Relaxed structures: amorphous Al63Y29P8 oxide

A learned potential made each cell by melting and quenching, and DFT then relaxed it at 0 K.

A cell of the glass, with its volume free (Al24O60P3Y11), relaxed in r2SCAN+rVV10:
98
Lattice="10.6125 0 0 0 10.6125 0 0 0 10.6125" pbc="T T T"
O 3.169 3.296 0.035
Al 8.543 10.032 0.32
O 8.095 2.839 0.352
Y 5.867 4.192 0.548
O 2.366 6 0.516
O 7.133 6.027 0.552
O 9.891 9.009 0.693
Al 9.985 3.09 0.871
O 0.302 1.541 1.009
Al 0.713 6.023 1.088
Y 4.104 7.253 1.262
Al 3.628 10.589 1.312
O 0.38 4.377 1.427
O 5.303 9.957 1.432
O 2.653 9.139 1.534
O 8.104 0.235 1.814
Al 7.615 1.92 1.834
O 6.022 2.548 2.035
O 4.493 4.965 2.081
Al 7.26 6.574 2.196
O 3.523 1.387 2.335
Y 2.649 3.57 2.273
O 0.574 7.219 2.319
Al 9.89 8.364 2.321
O 9.023 2.754 2.597
O 5.762 7.353 2.644
O 8.276 7.936 2.646
Al 1.785 8.63 2.996
O 7.511 5.115 3.095
Y 10.531 1.027 3.156
Y 6.578 9.339 3.182
Al 4.941 1.83 3.281
O 2.914 7.251 3.324
O 0.193 9.465 3.298
O 1.165 2.697 3.653
Al 8.608 3.98 3.829
O 6.244 0.833 3.92
O 2.002 5.086 4.082
O 2.641 9.695 4.175
O 4.309 3.119 4.313
Y 5.542 4.968 4.444
P 2.595 6.437 4.609
O 8.993 1.125 4.86
Al 0.987 3.856 4.941
O 9.911 4.424 4.896
O 7.389 3.289 4.984
O 0.991 0.629 5.245
Al 7.285 1.503 5.182
O 6.316 8.42 5.169
O 3.885 6.168 5.332
O 3.463 1.03 5.365
O 1.508 7.16 5.39
P 2.4 10.581 5.375
O 7.152 6.084 5.76
O 8.682 8.117 5.826
P 7.244 7.597 6.036
Al 3.771 2.69 6.126
Al 10.165 1.143 6.175
O 2.069 3.389 6.355
O 6.64 0.741 6.595
O 5.036 3.925 6.654
Y 0.07 8.372 6.677
O 2.293 9.731 6.653
Y 8.486 4.334 6.834
O 10.284 2.705 6.951
O 9.888 10.39 7.123
O 6.91 7.884 7.534
O 4.133 1.674 7.686
O 9.8 5.865 7.696
Al 1.087 3.159 7.928
Y 7.89 9.935 7.898
Al 5.963 1.666 8.017
O 7.665 2.499 7.984
Al 5.453 4.493 8.25
O 7.083 5.082 8.428
O 1.345 7.697 8.559
O 9.422 8.426 8.634
O 1.613 4.718 8.724
Al 0.542 6.105 8.723
Y 2.937 9.475 8.763
O 1.787 1.824 8.86
O 6.241 0.316 9.156
O 5.388 2.948 9.286
Y 7.992 6.828 9.312
Al 3.596 2.03 9.402
Al 8.596 2.247 9.377
O 4.502 5.399 9.44
O 10.22 2.927 9.596
O 9.129 0.566 9.692
O 1.047 10.02 9.687
Al 0.124 8.504 9.798
Al 0.47 1.074 9.893
Al 2.926 4.873 9.919
O 4.491 8.458 9.91
O 3.703 0.456 10.222
O 10.417 6.61 10.292
O 7.323 8.955 10.279
Al 5.684 9.7 10.296

A cell of the glass, with its volume free (Al24O60P3Y11), relaxed in r2SCAN+rVV10:
98
Lattice="10.6959 0 0 0 10.6959 0 0 0 10.6959" pbc="T T T"
Y 6.949 4.672 0.022
Al 7.571 1.641 0.165
O 8.562 3.098 0.273
O 2.643 3.304 0.349
Y 4.294 1.674 0.599
Y 1.686 7.934 0.717
O 8.048 6.394 0.901
O 9.727 0.262 1.044
O 4.958 4.699 1.049
O 3.913 7.855 1.22
Al 0.75 0.089 1.258
O 7.115 0.563 1.436
Al 6.029 9.85 1.605
O 0.205 3.391 1.672
O 7.656 8.888 1.7
O 4.44 10.641 1.846
O 1.847 1.265 1.899
Al 2.014 3.003 2.059
Al 7.51 7.263 2.344
O 1.34 9.501 2.306
Al 8.568 10.365 2.282
O 3.79 2.854 2.605
Al 4.505 4.462 2.764
O 1.007 7.124 2.812
Al 4.208 7.19 2.752
O 3.235 5.733 2.899
O 5.875 6.7 2.892
O 6.27 2.317 3.184
Al 10.296 3.561 3.413
O 6.156 9.443 3.448
Y 2.878 0.009 3.467
O 8.492 3.416 3.498
O 9.644 9.57 3.465
O 8.338 0.914 3.727
O 1.658 3.817 3.686
Al 1.534 5.667 3.676
Al 0.42 8.616 3.659
P 7.583 2.254 3.932
O 8.222 6.804 3.851
O 3.931 8.473 4.024
O 10.49 5.175 4.165
O 5.169 4.523 4.397
O 10.684 2.173 4.496
P 5.279 9.085 4.612
O 1.289 9.818 4.831
O 2.803 1.628 4.95
Al 9.543 6.434 4.919
Y 4.809 2.465 4.955
Y 6.532 6.036 5.118
Y 10.018 0.237 5.21
O 4.827 10.431 5.244
Al 1.516 2.744 5.298
O 2.129 6.284 5.304
O 10.572 7.794 5.26
O 7.2 2.303 5.439
O 5.862 8.117 5.602
O 8.551 5.793 6.206
O 2.581 4.051 6.371
Y 1.688 8.476 6.486
P 2.543 5.558 6.578
O 3.91 6.151 6.944
O 0.842 2.387 6.962
Al 4.644 0.015 7.06
O 4.896 1.759 7.056
O 9.216 0.748 7.24
O 6.321 4.868 7.335
O 3.217 9.841 7.354
Al 8.083 4.93 7.614
Y 7.018 1.723 7.702
O 1.53 6.038 7.667
Al 10.036 2.224 7.826
O 8.653 3.295 7.829
O 6.145 10.225 7.826
O 0.785 9.649 7.974
Al 4.936 5.457 8.213
Y 2.253 2.721 8.701
O 3.911 4.249 8.975
Al 2.348 10 8.989
O 8.227 5.68 9.16
Al 6.931 9.673 9.285
Y 9.915 10.26 9.327
Al 0.945 5.834 9.401
O 8.319 8.595 9.379
O 7.827 0.525 9.524
O 3.099 0.9 9.471
O 10.631 1.792 9.487
O 0.394 4.211 9.482
O 5.257 6.479 9.603
O 3.037 8.467 9.557
Al 8.802 7.048 10.089
O 10.588 7.092 10.052
O 6.135 2.483 10.212
Al 4.533 7.962 10.272
O 2.301 5.976 10.506
O 5.742 9.262 10.518
O 1.151 9.974 10.456
Al 3.56 4.79 10.637
Al 10.3 3.154 10.681

A cell of the glass, with its volume free (Al24O60P3Y11), relaxed in r2SCAN+rVV10:
98
Lattice="10.4867 0 0 0 10.4867 0 0 0 10.4867" pbc="T T T"
O 4.424 6.393 0.139
Al 10.242 10.054 0.084
O 8.595 0.102 0.207
O 5.721 3.954 0.278
O 10.201 8.322 0.381
Y 2.17 5.815 0.521
O 3.747 9.434 0.591
O 6.308 8.443 0.88
O 3.595 1.568 1.028
O 0.883 0.408 1.149
Al 4.9 0.227 1.301
O 8.058 2.705 1.283
O 0.395 3.045 1.388
Al 9.501 4.113 1.366
O 10.284 5.904 1.377
O 7.057 6.057 1.384
Al 7.966 0.984 1.629
P 6.895 7.467 1.881
Al 9.942 7.555 1.963
O 3.009 4.466 2.102
O 6.417 0.577 2.279
Al 3.263 2.672 2.331
Y 5.329 4.848 2.345
Y 2.247 9.501 2.262
O 2.689 7.114 2.395
Al 0.302 1.654 2.457
O 8.262 7.943 2.482
O 9.249 0.707 2.827
O 8.913 4.443 3.043
O 4.269 10.073 3.036
O 0.313 8.47 3.123
O 2.034 1.731 3.211
O 4.768 2.851 3.186
O 6.024 7.452 3.166
Al 2.545 5.642 3.494
O 6.69 4.729 4.11
O 10.351 2.251 4.247
O 7.649 2.485 4.194
P 8.023 3.982 4.166
Y 4.128 8.049 4.214
Y 5.551 1.103 4.268
O 4.155 5.759 4.331
O 1.942 4.243 4.489
O 2.294 9.223 4.525
Al 8.939 1.263 4.581
Al 1.467 2.59 4.69
Al 0.698 8.188 4.816
O 1.726 6.675 4.853
Y 7.531 8.095 4.892
O 7.722 10.403 5.062
O 9.624 7.286 5.397
O 8.705 4.321 5.496
O 5.526 8.737 5.705
Al 2.251 10.31 5.918
O 2.035 1.65 6.047
O 5.187 2.655 5.984
Y 5.28 4.797 5.979
Al 2.006 5.286 5.977
O 0.488 9.711 6.01
O 4.005 0.319 6.157
Al 9.538 5.731 6.215
O 6.897 6.494 6.191
O 8.963 1.613 6.495
Al 3.662 2.176 6.743
O 0.495 4.817 6.748
Al 7.856 0.317 6.791
O 3.032 4.035 6.908
Al 4.888 9.564 7.126
O 2.655 6.498 7.29
O 2.745 9.003 7.298
O 6.284 0.274 7.603
Al 10.386 9.525 7.643
O 8.646 9.53 7.699
O 8.721 5.462 7.764
Y 9.381 3.253 7.924
Al 7.098 6.247 7.904
O 0.585 7.858 7.944
P 2.136 7.744 7.999
O 5.685 5.227 8.198
Al 1.861 4.284 8.371
O 3.985 1.761 8.452
O 0.924 2.801 8.622
O 5.095 8.645 8.636
Al 5.716 1.536 8.815
O 7.189 2.569 8.809
O 0.543 10.415 9.017
O 7.611 7.312 9.153
O 0.932 5.476 9.28
O 2.561 7.739 9.464
Y 7.139 9.386 9.47
O 3.147 4.245 9.63
Al 4.768 4.93 9.661
Y 9.577 6.439 9.655
Y 2.153 1.505 9.853
Al 4.28 8.094 10.099
O 5.818 0.564 10.247
O 8.816 4.379 10.154
Al 7.327 3.411 10.357

A cell of the glass, with its volume free (Al24O60P3Y11), relaxed in r2SCAN+rVV10:
98
Lattice="10.5356 0 0 0 10.5356 0 0 0 10.5356" pbc="T T T"
Al 1.927 4.939 0.11
O 4.834 5.274 0.124
Al 7.354 10.374 0.348
O 7.996 1.448 0.486
Al 3.715 9.099 0.543
O 10.396 2.108 0.648
O 2.599 3.106 0.687
O 8.306 8.915 0.798
O 7.293 4.266 0.918
O 5.575 2.065 0.969
O 3.732 0.233 1.15
Al 6.058 5.441 1.359
Al 7.166 2.663 1.648
Y 9.35 4.976 1.58
O 6.348 9.993 1.773
O 1.244 0.185 1.929
O 2.089 5.223 1.865
O 6.645 6.94 1.989
O 3.04 8.519 2.102
Al 5.211 0.792 2.198
O 10.318 6.791 2.184
Al 7.279 8.505 2.267
Al 10.084 2.05 2.376
Al 2.273 3.559 2.37
O 8.632 2.985 2.7
Al 2.817 10.215 2.73
O 5.597 4.729 2.894
Y 1.803 6.991 3.077
O 0.794 3.045 3.2
O 6.237 2.071 3.269
Al 0.325 10.183 3.323
O 9.545 0.717 3.397
O 3.406 2.844 3.47
O 4.283 0.152 3.56
Al 5.046 3.327 3.731
O 8.784 5.515 3.825
Al 9.614 7.126 3.787
O 8.109 8.181 3.832
O 0.147 8.601 3.892
O 1.789 10.402 4.331
O 3.265 5.856 4.377
Y 6.782 5.655 4.55
O 6.916 10.322 4.614
Y 8.003 1.661 4.777
Y 2.131 1.909 5.13
O 0.297 6.546 5.071
O 5.242 7.33 5.089
O 5.286 3.97 5.315
P 3.833 6.788 5.417
Y 10.021 4.516 5.527
O 2.943 8.047 5.493
Al 7.843 9.062 5.452
Y 4.93 9.86 5.466
O 7.919 3.92 5.855
O 10.485 2.23 5.964
Y 0.828 8.736 6.071
O 3.87 1.114 6.179
O 7.868 7.291 6.17
O 9.203 9.92 6.298
O 2.593 3.564 6.641
Al 4.289 4.102 6.704
O 3.964 5.976 6.768
O 6.722 9.45 6.932
O 7.409 1.626 7.008
O 1.502 0.156 7.182
Al 0.114 1.249 7.446
Al 7.316 3.353 7.473
O 0.105 4.839 7.633
Al 7.941 0.064 7.693
Al 3.248 0.403 7.667
P 7.697 7.042 7.688
O 4.211 9.461 7.652
O 8.069 5.591 7.894
O 5.556 3.802 7.964
Al 1.519 3.855 8.045
O 1.42 7.845 8.066
O 6.236 7.265 8.166
O 8.592 8.022 8.469
Al 5.715 9.082 8.485
O 9.396 0.683 8.629
O 0.811 2.344 8.674
O 8.54 3.367 8.895
O 3.466 1.423 9.046
Al 9.467 4.955 9.028
Y 4.246 6.458 9.035
O 2.778 4.608 9.076
O 6.879 10.222 9.223
P 1.489 8.088 9.549
Al 9.248 2.024 9.836
Y 4.559 3.089 9.932
O 2.328 9.353 9.913
O 4.887 8.396 10.013
O 2.248 6.902 10.229
Al 9.059 7.802 10.217
O 0.159 8.352 10.198
O 0.246 4.662 10.284
O 8.8 6.123 10.275
Y 1.791 1.164 10.49

A cell of the glass, with its volume free (Al24O60P3Y11), relaxed in r2SCAN+rVV10:
98
Lattice="10.5953 0 0 0 10.5953 0 0 0 10.5953" pbc="T T T"
Al 3.94 2.458 0.155
Al 4.539 5.723 0.315
Al 1.163 4.343 0.523
O 8.364 1.684 0.576
Y 10.472 7.997 0.607
O 4.726 4.019 0.712
O 4.447 9.647 0.728
O 6.05 6.545 0.773
Al 2.789 10.306 0.845
P 8.483 0.168 0.85
O 0.976 6.068 0.896
O 7.063 10.243 0.978
Al 9.232 3.003 1.283
O 8.392 7.677 1.274
O 3.678 6.427 1.721
O 3.883 1.695 1.838
O 8.334 4.322 1.888
O 9.276 10.495 2.129
O 1.777 4.074 2.168
Al 2.117 5.895 2.275
Y 5.274 8.14 2.337
O 2.025 0.067 2.427
Y 6.271 4.558 2.419
O 10.075 2.401 2.768
O 6.052 2.391 2.876
P 4.857 1.512 3.032
Al 8.119 7.481 2.983
O 0.722 8.248 3.036
O 5.287 0.049 3.278
Y 1.85 2.204 3.324
O 6.682 6.502 3.309
O 7.294 8.902 3.523
Al 9.437 0.921 3.606
O 9.455 6.627 3.661
Al 1.35 9.707 3.723
Y 9.328 4.478 3.902
O 1.943 6.219 3.971
O 3.977 1.904 4.236
O 4.397 7.813 4.303
Al 6.741 10.288 4.331
O 7.903 0.995 4.4
O 0.092 0.169 4.543
O 7.339 4.232 4.543
Al 0.375 7.074 4.495
O 4.524 5.019 4.938
Al 3.451 6.408 4.861
O 1.877 3.187 5.231
O 2.174 9.812 5.286
O 9.706 2.99 5.542
Y 6.483 6.206 5.525
O 0.073 5.488 5.617
O 0.212 8.122 5.913
O 6.141 10.006 5.923
Y 7.607 2.578 5.97
Y 4 3.16 6.115
Al 0.524 3.853 6.081
Y 4.069 9.108 6.133
Al 0.465 9.831 6.274
O 3.036 7.086 6.412
O 8.209 7.2 6.45
O 5.732 2.184 7.108
O 6.844 4.619 7.091
O 5.62 7.616 7.083
O 9.434 10.169 7.196
Y 7.451 8.979 7.385
O 3.113 4.651 7.513
Y 9.993 6.676 7.514
O 2.639 2.021 7.782
O 0.542 3.964 7.882
Al 2.88 6.306 7.939
O 1.419 10.008 7.904
O 8.414 2.213 8.149
Al 2.176 3.551 8.414
P 7.272 4.782 8.543
O 3.801 8.881 8.468
Al 9.098 0.561 8.637
O 8.83 4.755 8.591
O 1.449 7.113 8.611
Al 6.473 1.953 8.716
Al 5.104 7.676 8.743
Al 1.693 0.934 8.789
Al 9.805 3.183 8.831
O 7.157 0.252 8.866
O 0.039 1.535 8.932
Al 2.112 8.731 8.923
O 6.836 6.143 9.056
O 4.057 6.374 9.328
O 6.689 3.66 9.39
O 9.084 7.533 9.414
O 6.347 8.569 9.616
O 5.246 1.444 9.967
O 2.456 3.698 10.115
O 2.606 1.091 10.326
O 9.3 10.179 10.277
Al 5.83 10.285 10.255
Al 7.501 7.28 10.364
O 10.277 3.578 10.586
O 1.716 9.145 10.582

A cell of the glass, with its volume free (Al24O60P3Y11), relaxed in r2SCAN+rVV10:
98
Lattice="10.6535 0 0 0 10.6535 0 0 0 10.6535" pbc="T T T"
Al 9.785 3.784 0.029
O 5.958 5.417 0.018
O 7.77 7.338 0.113
O 9.587 5.537 0.283
O 2.458 5.72 0.298
Al 8.775 0.618 0.556
O 3.127 9.37 0.631
O 5.275 8.139 0.727
P 4.664 9.521 0.656
O 9.4 9.677 0.789
O 1.764 2.153 0.856
Al 2.11 3.957 0.933
O 0.337 7.682 0.903
O 3.892 3.804 1.28
Y 7.607 5.473 1.562
Al 1.574 6.503 1.565
O 8.929 3.613 1.652
Al 10.467 9.06 1.985
O 5.028 10.247 1.978
O 7.848 0.919 2.061
O 0.986 10.31 2.231
O 1.292 4.859 2.262
Al 1.303 1.388 2.363
Al 7.899 2.571 2.596
O 5.294 5.901 2.601
O 6.445 3.538 2.705
Al 4.825 4.229 2.694
O 2.078 7.589 2.819
Y 3.028 9.681 3.001
O 2.756 1.267 3.347
O 0.129 2.225 3.325
O 8.699 5.923 3.405
O 10.169 8.237 3.526
O 7.077 8.019 3.609
Y 6.717 10.232 3.577
Y 10.379 4.643 3.687
Al 5.584 7.05 3.835
O 4.536 8.452 4.129
O 4.166 3.615 4.225
Al 8.655 7.491 4.22
O 8.331 2.629 4.284
Al 1.122 7.815 4.291
Al 3.269 2.126 4.767
Al 9.9 2.111 4.81
O 8.604 9.887 4.8
O 6.14 1.172 4.985
O 0.798 6.285 5.046
O 2.16 9.06 5.011
O 5.789 5.883 5.234
Y 6.447 3.432 5.288
O 10.33 3.611 5.588
O 3.673 0.692 5.78
Al 3.772 8.8 5.799
O 2.168 2.909 5.91
O 10.177 0.805 5.964
Y 3.499 5.006 6.034
O 8.571 7.23 5.961
P 9.389 10.057 6.093
O 10.525 9.079 6.344
O 5.498 9.324 6.306
Al 5.333 0.412 6.361
O 3.868 7.14 6.539
O 4.824 3.519 6.805
Y 6.521 7.278 6.797
Al 0.816 3.628 6.889
O 7.899 3.249 7.093
Y 10.515 6.871 7.057
Y 1.86 0.549 7.162
O 8.472 10.267 7.286
O 1.621 5.079 7.479
O 3.039 9.36 7.639
O 9.626 5 7.723
O 5.502 1.213 7.877
O 0.353 2.402 8.025
O 7.192 5.498 8.041
P 8.256 4.428 8.055
Al 3.711 7.814 8.169
Y 9.037 1.528 8.322
Al 4.31 2.721 8.313
O 2.796 1.875 8.684
O 5.357 7.555 8.734
O 2.301 7.126 8.898
O 10.21 7.8 9.007
O 0.821 0.212 9.132
O 3.7 4.411 9.056
Al 2.152 5.327 9.215
O 8.447 3.657 9.395
Al 5.985 1.049 9.545
Al 1.184 1.97 9.697
Y 1.304 8.936 9.786
O 7.652 0.776 9.868
O 5.369 2.66 9.855
O 0.967 3.929 10.064
O 5.114 10.317 10.115
Al 6.123 7.104 10.232
Al 4.782 4.202 10.44
O 9.941 1.883 10.515
Al 9.49 7.211 10.467
